Relaxed point defects in Ti3Sn2O10 (Cmm2)

Each is one defect in a periodic cell, named by the atoms that it adds and removes. Nearby atoms may have rearranged, and its site needn't be the most stable one. Unless it was free, the lattice is the bulk crystal's, which may come from another functional.

Se in place of one Sn atom (O80SeSn15Ti24, charge +2), loosely relaxed in r2SCAN:
120
Lattice="6.5914 -6.5968 0 -6.5914 -6.5968 0 0 0 -15.2957" pbc="T T T"
O 1.314 -9.895 -15.294
O 0.001 -11.91 -13.859
Ti 0 -9.891 -13.867
O -3.286 -8.614 -13.852
O 3.289 -8.615 -13.851
O 0.001 -7.88 -13.859
Ti -3.295 -6.598 -13.884
Ti 3.296 -6.599 -13.885
O 0.001 -5.314 -13.858
O -3.302 -4.577 -13.851
O 3.305 -4.578 -13.85
Ti 0 -3.298 -13.889
O 0.001 -1.281 -13.858
Ti 0.001 -13.183 -12.397
Ti -3.284 -9.898 -12.369
O -1.312 -9.895 -12.399
O 1.315 -9.894 -12.399
Ti 3.286 -9.898 -12.367
O -4.615 -6.606 -12.422
O -1.974 -6.587 -12.423
Ti 0 -6.605 -12.392
O 1.977 -6.587 -12.423
O 4.616 -6.606 -12.423
O -1.323 -3.297 -12.414
O 1.326 -3.298 -12.414
Sn -3.293 -6.595 -10.854
Sn 3.297 -6.595 -10.855
Sn 0.001 -3.299 -10.866
O 0.001 -11.934 -10.841
Sn 0.001 -9.895 -10.822
O -3.25 -8.664 -10.806
O 3.253 -8.663 -10.806
O 0.002 -7.856 -10.841
O 0.002 -5.373 -10.826
O -3.339 -4.528 -10.808
O 3.341 -4.528 -10.808
O 0.001 -1.224 -10.825
Ti 0.001 -13.187 -9.362
Ti 0 -6.603 -9.356
O -4.642 -6.586 -9.304
O -1.947 -6.606 -9.304
O 1.95 -6.606 -9.303
O 4.644 -6.586 -9.303
Ti -3.262 -3.294 -9.295
O -1.332 -3.298 -9.304
O 1.337 -3.298 -9.304
Ti 3.267 -3.293 -9.294
O -1.229 -9.895 -9.122
O 1.234 -9.895 -9.119
O 0.003 -11.748 -7.783
O -3.318 -8.654 -7.79
O 3.321 -8.654 -7.791
O 0.004 -8.039 -7.784
Sn -3.294 -6.598 -7.764
Sn 3.297 -6.598 -7.76
O 0.002 -5.424 -7.782
O -3.271 -4.539 -7.788
O 3.274 -4.541 -7.788
Sn 0.002 -3.298 -7.757
O 0.001 -1.171 -7.781
Se 0.001 -9.896 -7.744
O -1.205 -9.894 -6.414
O 1.214 -9.894 -6.419
Ti -3.26 -3.306 -6.286
Ti 3.256 -3.307 -6.288
Ti 0.001 -13.188 -6.245
O -4.619 -6.59 -6.195
O -1.97 -6.602 -6.195
Ti 0 -6.604 -6.244
O 1.971 -6.601 -6.195
O 4.622 -6.59 -6.195
O -1.32 -3.298 -6.205
O 1.324 -3.298 -6.205
O 0.001 -11.843 -4.81
O -3.24 -8.59 -4.837
O 3.245 -8.589 -4.836
O 0 -7.944 -4.811
Ti -3.294 -6.604 -4.752
Ti 3.297 -6.603 -4.753
O 0 -5.29 -4.826
O -3.347 -4.598 -4.839
O 3.352 -4.597 -4.839
O 0.001 -1.305 -4.828
Ti -0.004 -9.897 -4.724
Ti -0.003 -3.3 -4.72
O -1.25 -9.894 -3.268
O 1.253 -9.894 -3.269
O -4.555 -6.614 -3.253
O -2.034 -6.578 -3.252
O 2.036 -6.577 -3.254
O 4.558 -6.613 -3.253
O -1.258 -3.297 -3.256
O 1.259 -3.297 -3.257
Sn 0.001 -13.184 -3.206
Sn -3.294 -9.895 -3.211
Sn 3.294 -9.895 -3.212
Sn 0.001 -6.605 -3.204
O 0.002 -11.926 -1.572
Sn 0.004 -9.894 -1.596
O -3.286 -8.637 -1.573
O 3.287 -8.637 -1.574
O 0.002 -7.862 -1.571
Sn -3.295 -6.595 -1.611
Sn 3.296 -6.596 -1.612
O 0.001 -5.335 -1.57
O -3.304 -4.555 -1.574
O 3.305 -4.556 -1.573
Sn 0.003 -3.297 -1.602
O 0.001 -1.26 -1.571
Ti -3.287 -9.894 -0.008
O -1.311 -9.895 0
Ti 3.289 -9.894 -0.008
O -4.61 -6.6 -0.01
O -1.979 -6.592 -0.01
Ti 0 -6.59 -0.016
O 1.981 -6.592 -0.01
O 4.612 -6.6 -0.011
O -1.313 -3.298 -0.005
O 1.315 -3.298 -0.004
Ti 0 -0.005 -0.018

Se in place of one Sn atom (O80SeSn15Ti24), loosely relaxed in r2SCAN:
120
Lattice="6.5914 -6.5968 0 -6.5914 -6.5968 0 0 0 -15.2957" pbc="T T T"
O -1.318 -9.866 -15.287
O 1.321 -9.875 -15.294
Ti 0.007 -6.598 -15.286
O -1.318 -3.328 -15.286
O 1.321 -3.319 -15.294
Ti 0.004 -9.952 -13.877
O -3.305 -8.612 -13.86
O 3.304 -8.613 -13.858
O 0.006 -7.869 -13.857
Ti -3.306 -6.597 -13.895
Ti 3.301 -6.597 -13.893
O 0.006 -5.325 -13.856
O -3.305 -4.581 -13.859
O 3.304 -4.58 -13.857
Ti 0.004 -3.243 -13.878
O 0.004 -11.883 -13.825
O 0.004 -1.31 -13.825
Ti 0 -0.001 -12.476
O -1.322 -9.879 -12.421
O 1.323 -9.878 -12.418
O -4.607 -6.597 -12.432
O -1.977 -6.597 -12.432
Ti -0.003 -6.596 -12.405
O 1.977 -6.597 -12.431
O 4.613 -6.597 -12.433
Ti -3.295 -3.298 -12.363
O -1.323 -3.315 -12.421
O 1.324 -3.315 -12.418
Ti 3.297 -3.298 -12.363
Sn -0.002 -9.892 -10.858
Sn -3.293 -6.597 -10.864
Sn 3.293 -6.597 -10.871
Sn -0.002 -3.302 -10.86
O 0.001 -11.947 -10.849
O -3.3 -8.656 -10.838
O 3.299 -8.658 -10.839
O -0.003 -7.836 -10.836
O -0.003 -5.358 -10.837
O -3.299 -4.537 -10.838
O 3.299 -4.535 -10.839
O 0.001 -1.246 -10.85
Ti -0.005 -6.598 -9.363
Ti 0 0.001 -9.428
O -1.341 -9.892 -9.302
O 1.338 -9.895 -9.302
Ti 3.295 -9.894 -9.312
O -4.639 -6.597 -9.313
O -1.959 -6.597 -9.303
O 1.95 -6.597 -9.32
O 4.635 -6.597 -9.323
O -1.34 -3.3 -9.302
O 1.337 -3.297 -9.302
Ti 3.294 -3.299 -9.312
O -0.012 -11.949 -7.797
Sn -0.002 -9.895 -7.75
O -3.296 -8.657 -7.775
O 3.285 -8.656 -7.779
O -0.002 -7.84 -7.78
Sn -3.31 -6.597 -7.755
Sn 3.292 -6.597 -7.781
O -0.001 -5.352 -7.781
O -3.296 -4.536 -7.775
O 3.285 -4.537 -7.779
O -0.012 -1.244 -7.796
Sn -0.002 -3.297 -7.749
Ti 6.564 -6.597 -6.387
Ti -3.296 -9.889 -6.254
Ti -0.086 -6.594 -6.327
Ti -3.296 -3.304 -6.254
O -1.314 -9.914 -6.171
O 1.302 -9.938 -6.165
O -4.64 -6.596 -6.194
O -1.965 -6.596 -6.209
O 1.959 -6.596 -6.215
O 4.608 -6.596 -6.21
O -1.315 -3.279 -6.17
O 1.303 -3.256 -6.165
O -0.063 -11.95 -4.75
O -3.286 -8.58 -4.811
O 3.274 -8.573 -4.802
O 0.016 -7.911 -4.79
Ti 3.204 -6.597 -4.809
O 0.016 -5.281 -4.79
O -3.286 -4.613 -4.81
O 3.274 -4.62 -4.802
O -0.064 -1.244 -4.752
Ti -0.004 -9.803 -4.719
Ti -3.383 -6.596 -4.699
Ti -0.004 -3.388 -4.719
Se 6.428 -6.597 -3.468
O -4.513 -6.596 -3.269
O 4.599 -6.596 -3.308
Sn -3.298 -9.892 -3.199
O -1.261 -9.883 -3.232
O 1.255 -9.902 -3.232
O -2.015 -6.597 -3.234
Sn 0.004 -6.596 -3.185
O 2.062 -6.597 -3.236
Sn -3.298 -3.3 -3.2
O -1.261 -3.309 -3.232
O 1.255 -3.29 -3.232
Sn -0.003 -9.881 -1.59
O -3.302 -8.638 -1.562
O 3.318 -8.627 -1.574
O 0.017 -7.856 -1.564
Sn -3.285 -6.596 -1.61
Sn 3.329 -6.596 -1.605
O 0.017 -5.337 -1.564
O -3.302 -4.555 -1.563
O 3.318 -4.566 -1.574
Sn -0.003 -3.313 -1.589
O -0.034 -11.89 -1.476
O -0.033 -1.305 -1.472
Ti -6.583 -6.597 -0.194
Ti -3.292 -9.891 0
O -4.603 -6.596 -0.016
O -1.974 -6.596 -0.011
O 1.992 -6.596 -0.019
O 4.611 -6.596 0
Ti -3.292 -3.302 0.001

Se in place of one Sn atom (O80SeSn15Ti24, charge +1, atomic moments summing to 0.9 μB), loosely relaxed in r2SCAN:
120
Lattice="6.5914 -6.5968 0 -6.5914 -6.5968 0 0 0 -15.2957" pbc="T T T"
O 0 -11.906 -13.866
Ti 0.001 -9.965 -13.881
O -3.289 -8.615 -13.856
O 3.289 -8.615 -13.856
O 0 -7.874 -13.863
Ti -3.299 -6.588 -13.887
Ti 3.296 -6.588 -13.887
O 0 -5.312 -13.867
O -3.305 -4.582 -13.86
O 3.304 -4.582 -13.861
Ti 0 -3.311 -13.89
O 0 -1.284 -13.859
Ti -3.287 -9.893 -12.369
O -1.314 -9.895 -12.414
O 1.314 -9.894 -12.413
Ti 3.288 -9.893 -12.369
O -4.617 -6.602 -12.431
O -1.978 -6.588 -12.427
Ti -0.001 -6.637 -12.424
O 1.978 -6.589 -12.427
O 4.617 -6.602 -12.431
O -1.326 -3.307 -12.426
O 1.325 -3.307 -12.426
Ti -0.001 -0.018 -12.345
O 0 -7.843 -10.858
Sn -3.3 -6.596 -10.86
Sn 3.299 -6.596 -10.861
Sn 0 -3.293 -10.875
O 0 -11.947 -10.841
Sn -0.001 -9.901 -10.836
O -3.274 -8.661 -10.83
O 3.274 -8.661 -10.83
O 0 -5.361 -10.835
O -3.336 -4.531 -10.822
O 3.334 -4.531 -10.821
O 0 -1.24 -10.85
Ti 0 -6.569 -9.394
Ti 0 -13.177 -9.288
O -4.636 -6.599 -9.311
O -1.948 -6.601 -9.311
O 1.947 -6.601 -9.311
O 4.635 -6.598 -9.311
Ti -3.28 -3.296 -9.301
O -1.339 -3.313 -9.313
O 1.339 -3.313 -9.313
Ti 3.28 -3.297 -9.301
O -1.28 -9.843 -9.207
O 1.278 -9.843 -9.205
O 0 -11.939 -7.794
O -3.317 -8.653 -7.789
O 3.316 -8.653 -7.789
O 0 -7.959 -7.779
Sn -3.294 -6.597 -7.766
Sn 3.294 -6.597 -7.766
O 0 -5.401 -7.787
O -3.293 -4.538 -7.789
O 3.292 -4.538 -7.788
Sn 0 -3.302 -7.76
O 0 -1.24 -7.787
Se 0 -9.725 -7.745
Ti -0.001 -13.105 -6.308
O -1.248 -9.846 -6.328
O 1.247 -9.846 -6.33
Ti -3.264 -3.297 -6.276
Ti 3.264 -3.298 -6.277
O -4.618 -6.599 -6.194
O -1.975 -6.593 -6.195
O 1.975 -6.593 -6.195
O 4.618 -6.6 -6.194
Ti -0.001 -6.514 -6.206
O -1.322 -3.306 -6.196
O 1.322 -3.306 -6.195
O 0 -11.855 -4.82
Ti -0.001 -9.863 -4.761
O -3.267 -8.584 -4.825
O 3.266 -8.584 -4.825
O 0 -7.921 -4.802
Ti -3.301 -6.6 -4.751
Ti 3.3 -6.6 -4.751
O 0 -5.282 -4.81
O -3.343 -4.604 -4.832
O 3.342 -4.604 -4.832
O 0 -1.312 -4.795
Ti -0.001 -3.19 -4.724
O -1.254 -9.89 -3.26
O 1.254 -9.89 -3.26
Sn 0 -13.161 -3.206
Sn -3.289 -9.898 -3.208
Sn 3.288 -9.898 -3.208
O -4.556 -6.605 -3.247
O -2.036 -6.579 -3.247
Sn -0.001 -6.598 -3.196
O 2.036 -6.58 -3.247
O 4.555 -6.604 -3.247
O -1.263 -3.301 -3.245
O 1.263 -3.301 -3.245
O 0 -11.926 -1.565
Sn 0 -9.896 -1.61
O -3.291 -8.636 -1.571
O 3.29 -8.635 -1.571
O 0 -7.859 -1.567
Sn -3.297 -6.596 -1.61
Sn 3.297 -6.596 -1.609
O 0 -5.333 -1.566
O -3.305 -4.558 -1.57
O 3.304 -4.558 -1.57
Sn -0.001 -3.296 -1.602
O 0 -1.255 -1.573
Ti -3.289 -9.89 -0.01
O -1.312 -9.89 -0.008
O 1.312 -9.89 -0.008
Ti 3.289 -9.89 -0.01
O -4.611 -6.605 -0.011
O -1.981 -6.595 -0.012
Ti -0.001 -6.597 -0.022
O 1.981 -6.595 -0.012
O 4.611 -6.605 -0.011
O -1.316 -3.296 -0.009
O 1.315 -3.296 -0.009
Ti -0.001 -0.024 -0.01

Se in place of one Sn atom (O80SeSn15Ti24, charge +2), loosely relaxed in HSE06:
120
Lattice="6.5914 -6.5968 0 -6.5914 -6.5968 0 0 0 -15.2957" pbc="T T T"
Ti 0 0.001 -15.247
O 0.001 -11.928 -13.891
Ti 0 -9.864 -13.893
O -3.284 -8.62 -13.875
O 3.284 -8.62 -13.874
O 0 -7.877 -13.878
Ti -3.277 -6.596 -13.892
Ti 3.276 -6.596 -13.893
O 0 -5.317 -13.878
O -3.284 -4.573 -13.875
O 3.284 -4.573 -13.875
Ti 0 -3.332 -13.893
O 0.001 -1.265 -13.89
Ti -3.296 -9.894 -12.368
O -1.309 -9.904 -12.442
O 1.31 -9.904 -12.442
O -4.616 -6.596 -12.436
O -1.978 -6.597 -12.439
Ti 0 -6.597 -12.378
O 1.979 -6.597 -12.439
O 4.617 -6.596 -12.436
Ti -3.295 -3.297 -12.368
O -1.309 -3.29 -12.442
O 1.31 -3.29 -12.442
Ti -0.001 -0.002 -12.346
Sn 0 -9.896 -10.863
O 0 -7.828 -10.85
Sn -3.299 -6.598 -10.867
Sn 3.3 -6.598 -10.867
O 0 -5.365 -10.85
Sn 0.001 -3.296 -10.863
O 0.001 -11.965 -10.835
O -3.292 -8.663 -10.846
O 3.293 -8.663 -10.846
O -3.292 -4.531 -10.846
O 3.293 -4.531 -10.846
O 0.001 -1.228 -10.836
Ti 0.001 -13.191 -9.321
O -1.331 -9.903 -9.303
O 1.332 -9.903 -9.303
O -4.642 -6.597 -9.309
O -1.957 -6.597 -9.31
Ti 0 -6.597 -9.35
O 1.957 -6.597 -9.31
O 4.644 -6.597 -9.309
Ti -3.295 -3.302 -9.31
O -1.331 -3.29 -9.304
O 1.332 -3.29 -9.303
Ti 3.296 -3.302 -9.311
O -3.286 -8.659 -7.771
O 3.287 -8.659 -7.771
O 0 -7.833 -7.764
Sn -3.309 -6.595 -7.76
Sn 3.309 -6.595 -7.761
O 0 -5.363 -7.764
O -3.286 -4.533 -7.772
O 3.287 -4.533 -7.772
O 0 -11.97 -7.728
Sn 0 -9.902 -7.743
Sn 0 -3.294 -7.743
O 0 -1.225 -7.727
Ti -3.295 -9.888 -6.25
Ti -0.008 -6.599 -6.315
Ti -0.004 -0.004 -6.273
O -1.3 -9.932 -6.158
O 1.301 -9.932 -6.158
Ti 3.296 -9.888 -6.249
O -4.639 -6.596 -6.183
O -1.994 -6.596 -6.176
O 1.994 -6.596 -6.176
O 4.639 -6.596 -6.183
O -1.3 -3.262 -6.158
O 1.301 -3.262 -6.158
O -3.307 -8.571 -4.801
O 3.306 -8.572 -4.801
O 0 -7.896 -4.784
Ti -3.293 -6.591 -4.765
Ti 3.28 -6.59 -4.77
O 0 -5.298 -4.783
O -3.307 -4.622 -4.8
O 3.307 -4.622 -4.8
Ti 0.001 -9.8 -4.713
Ti 0.001 -3.397 -4.714
O 0 -11.992 -4.535
O 0 -1.199 -4.536
Sn -3.295 -9.894 -3.199
O -1.264 -9.848 -3.243
O 1.265 -9.848 -3.243
O -4.751 -6.596 -3.209
O -2.109 -6.597 -3.242
Sn -0.001 -6.598 -3.182
O 2.109 -6.597 -3.241
O 4.752 -6.597 -3.208
Se 6.589 -6.596 -3.214
Sn -3.295 -3.298 -3.199
O -1.264 -3.345 -3.244
O 1.265 -3.345 -3.244
O 0.001 -12.023 -1.796
O 0.001 -1.171 -1.797
Sn 0 -9.907 -1.64
O -3.313 -8.631 -1.571
O 3.313 -8.631 -1.571
O 0.001 -7.854 -1.572
Sn -3.357 -6.597 -1.609
Sn 3.359 -6.596 -1.609
O 0.001 -5.34 -1.573
O -3.313 -4.562 -1.57
O 3.313 -4.562 -1.571
Sn 0.001 -3.288 -1.641
O -1.293 -9.934 -0.042
O 1.294 -9.934 -0.042
O -4.631 -6.597 -0.01
O -1.998 -6.597 -0.019
Ti -0.001 -6.597 -0.03
O 2 -6.597 -0.019
O 4.632 -6.597 -0.01
Ti -3.295 -3.299 -0.012
O -1.293 -3.259 -0.042
O 1.294 -3.259 -0.042
Ti 3.296 -3.299 -0.013

Se in place of one Sn atom (O80SeSn15Ti24, charge +1, atomic moments summing to 0.9 μB), loosely relaxed in HSE06:
120
Lattice="6.5914 -6.5968 0 -6.5914 -6.5968 0 0 0 -15.2957" pbc="T T T"
Ti -3.294 -9.893 -15.287
Ti -3.295 -3.3 -15.287
O 0.002 -11.907 -13.857
Ti 0.001 -9.979 -13.879
O -3.296 -8.622 -13.86
O 3.299 -8.622 -13.86
O 0.001 -7.86 -13.862
Ti -3.298 -6.586 -13.89
Ti 3.285 -6.587 -13.891
O 0.001 -5.334 -13.863
O -3.297 -4.575 -13.863
O 3.299 -4.574 -13.862
Ti 0.001 -3.228 -13.88
O 0.002 -1.289 -13.857
Ti -0.004 -0.005 -12.484
Ti -3.295 -9.885 -12.354
O -1.312 -9.892 -12.423
O 1.316 -9.891 -12.423
Ti 3.296 -9.884 -12.353
O -4.608 -6.597 -12.435
O -1.984 -6.596 -12.434
Ti -0.005 -6.6 -12.446
O 1.987 -6.596 -12.435
O 4.614 -6.597 -12.435
O -1.312 -3.304 -12.423
O 1.316 -3.304 -12.423
Sn 0.001 -9.892 -10.855
Sn -3.295 -6.599 -10.866
Sn 3.298 -6.599 -10.869
Sn 0.001 -3.302 -10.855
O 0.003 -11.958 -10.846
O -3.295 -8.664 -10.837
O 3.298 -8.665 -10.837
O 0.001 -7.832 -10.836
O 0.001 -5.362 -10.833
O -3.295 -4.532 -10.832
O 3.298 -4.531 -10.833
O 0.003 -1.237 -10.849
Ti -6.588 -6.596 -9.446
Ti 0.001 -6.596 -9.413
O -1.331 -9.898 -9.294
O 1.334 -9.898 -9.294
O -4.635 -6.599 -9.31
O -1.958 -6.599 -9.305
O 1.96 -6.599 -9.309
O 4.64 -6.599 -9.317
Ti -3.294 -3.313 -9.301
O -1.331 -3.295 -9.294
O 1.334 -3.294 -9.294
Ti 3.297 -3.314 -9.301
O -0.001 -11.958 -7.768
O -3.289 -8.659 -7.763
O 3.29 -8.659 -7.765
O 0.001 -7.837 -7.759
Sn -3.302 -6.594 -7.756
Sn 3.306 -6.594 -7.769
O 0 -5.358 -7.762
O -3.289 -4.531 -7.769
O 3.29 -4.532 -7.772
O 0 -1.238 -7.765
Sn 0.002 -9.897 -7.737
Sn 0.002 -3.299 -7.737
Ti -0.045 -6.598 -6.368
Ti 6.584 -6.598 -6.403
Ti -3.293 -9.868 -6.244
O -1.301 -9.923 -6.154
O 1.304 -9.928 -6.153
Ti 3.298 -9.874 -6.243
O -4.634 -6.596 -6.187
O -1.977 -6.596 -6.186
O 1.981 -6.595 -6.187
O 4.628 -6.596 -6.194
O -1.301 -3.272 -6.154
O 1.304 -3.267 -6.153
O -3.291 -8.58 -4.799
O 3.295 -8.578 -4.796
O 0.008 -7.897 -4.769
Ti 3.249 -6.574 -4.794
O 0.008 -5.297 -4.767
O -3.292 -4.619 -4.795
O 3.295 -4.621 -4.79
Ti 0.001 -9.758 -4.708
Ti -3.324 -6.575 -4.735
Ti 0.001 -3.437 -4.707
O -0.016 -11.97 -4.648
O -0.016 -1.223 -4.649
Se 6.533 -6.596 -3.419
O -4.634 -6.598 -3.269
O 4.687 -6.598 -3.263
Sn -3.294 -9.894 -3.188
O -1.257 -9.868 -3.227
O 1.261 -9.875 -3.228
O -2.069 -6.598 -3.237
Sn 0.002 -6.598 -3.17
O 2.094 -6.599 -3.237
Sn -3.294 -3.296 -3.188
O -1.258 -3.326 -3.227
O 1.261 -3.319 -3.228
O -0.008 -11.939 -1.576
Sn 0.002 -9.891 -1.602
O -3.314 -8.633 -1.56
O 3.323 -8.629 -1.563
O 0.007 -7.855 -1.562
Sn -3.33 -6.597 -1.612
Sn 3.34 -6.597 -1.605
O 0.008 -5.341 -1.562
O -3.314 -4.561 -1.561
O 3.323 -4.565 -1.564
Sn 0.002 -3.306 -1.602
O -0.008 -1.259 -1.573
Ti -0.001 -0.004 -0.197
O -1.303 -9.892 -0.002
O 1.308 -9.895 -0.004
O -4.619 -6.597 -0.009
O -1.995 -6.597 -0.014
Ti -0.006 -6.599 -0.009
O 2.001 -6.597 -0.013
O 4.624 -6.597 -0.005
O -1.304 -3.303 -0.002
O 1.308 -3.301 -0.003

Se in place of one Sn atom (O80SeSn15Ti24), loosely relaxed in HSE06:
120
Lattice="6.5914 -6.5968 0 -6.5914 -6.5968 0 0 0 -15.2957" pbc="T T T"
Ti -3.291 -9.888 -15.284
O -1.314 -9.858 -15.278
O 1.318 -9.869 -15.283
Ti 0.005 -6.598 -15.276
Ti -3.291 -3.305 -15.285
O -1.314 -3.335 -15.278
O 1.318 -3.325 -15.283
Ti 0.004 -9.965 -13.877
O -3.304 -8.621 -13.857
O 3.305 -8.623 -13.855
O 0.004 -7.856 -13.853
Ti -3.311 -6.597 -13.895
Ti 3.305 -6.597 -13.896
O 0.004 -5.337 -13.853
O -3.304 -4.572 -13.856
O 3.305 -4.57 -13.855
Ti 0.004 -3.23 -13.877
O 0.004 -11.885 -13.811
O 0.004 -1.309 -13.811
Ti -0.001 -0.001 -12.488
O -1.319 -9.879 -12.419
O 1.319 -9.878 -12.417
O -4.603 -6.597 -12.435
O -1.979 -6.596 -12.43
Ti -0.004 -6.596 -12.414
O 1.979 -6.596 -12.434
O 4.609 -6.597 -12.437
Ti -3.295 -3.296 -12.357
O -1.319 -3.314 -12.418
O 1.319 -3.315 -12.416
Ti 3.297 -3.3 -12.357
Sn -0.002 -9.888 -10.86
Sn -3.291 -6.596 -10.87
Sn 3.291 -6.596 -10.882
Sn -0.002 -3.305 -10.858
O 0.002 -11.948 -10.846
O -3.299 -8.661 -10.833
O 3.298 -8.662 -10.834
O -0.004 -7.831 -10.83
O -0.004 -5.363 -10.831
O -3.299 -4.531 -10.833
O 3.298 -4.531 -10.834
O 0.002 -1.245 -10.846
Ti -6.59 -6.596 -9.457
Ti -0.007 -6.597 -9.38
O -1.334 -9.892 -9.301
O 1.332 -9.894 -9.302
Ti 3.295 -9.892 -9.309
O -4.634 -6.596 -9.319
O -1.965 -6.597 -9.303
O 1.956 -6.597 -9.324
O 4.631 -6.596 -9.334
O -1.335 -3.301 -9.301
O 1.333 -3.299 -9.302
Ti 3.296 -3.3 -9.309
O -0.011 -11.95 -7.804
O -3.297 -8.66 -7.774
O 3.286 -8.661 -7.78
O 0.001 -7.835 -7.781
Sn -3.315 -6.596 -7.751
Sn 3.296 -6.597 -7.788
O 0.001 -5.357 -7.781
O -3.298 -4.532 -7.774
O 3.286 -4.532 -7.78
O -0.011 -1.243 -7.803
Sn 0 -9.893 -7.745
Sn 0 -3.3 -7.747
Ti -0.104 -6.595 -6.353
Ti 6.565 -6.596 -6.434
Ti -3.294 -9.884 -6.251
Ti -3.294 -3.309 -6.252
O -1.309 -9.905 -6.171
O 1.298 -9.933 -6.163
O -4.64 -6.596 -6.197
O -1.957 -6.596 -6.217
O 1.963 -6.596 -6.219
O 4.604 -6.596 -6.222
O -1.308 -3.288 -6.171
O 1.297 -3.26 -6.163
O -0.088 -11.968 -4.756
O -3.281 -8.59 -4.81
O 3.274 -8.577 -4.803
O 0.017 -7.905 -4.785
Ti 3.189 -6.597 -4.834
O 0.017 -5.288 -4.785
O -3.281 -4.603 -4.81
O 3.273 -4.616 -4.803
O -0.088 -1.226 -4.757
Ti -0.004 -9.767 -4.717
Ti -3.39 -6.597 -4.684
Ti -0.004 -3.425 -4.717
Se 6.38 -6.597 -3.521
O -4.474 -6.596 -3.275
O 4.598 -6.597 -3.333
O -1.255 -9.884 -3.229
O 1.252 -9.899 -3.233
O -2 -6.596 -3.227
Sn 0.008 -6.596 -3.173
O 2.069 -6.596 -3.242
Sn -3.297 -3.301 -3.196
O -1.255 -3.308 -3.229
O 1.252 -3.294 -3.233
Sn 3.294 -3.295 -3.196
Sn 0.001 -9.879 -1.588
O -3.302 -8.641 -1.56
O 3.321 -8.624 -1.578
O 0.024 -7.855 -1.559
Sn -3.274 -6.596 -1.614
Sn 3.314 -6.597 -1.603
O 0.024 -5.339 -1.559
O -3.302 -4.552 -1.56
O 3.32 -4.569 -1.578
Sn 0.001 -3.315 -1.587
O -0.029 -11.874 -1.425
O -0.029 -1.319 -1.424
Ti -6.582 -6.597 -0.215
O -4.583 -6.596 -0.013
O -1.977 -6.597 -0.003
O 1.992 -6.597 -0.01
O 4.593 -6.596 0
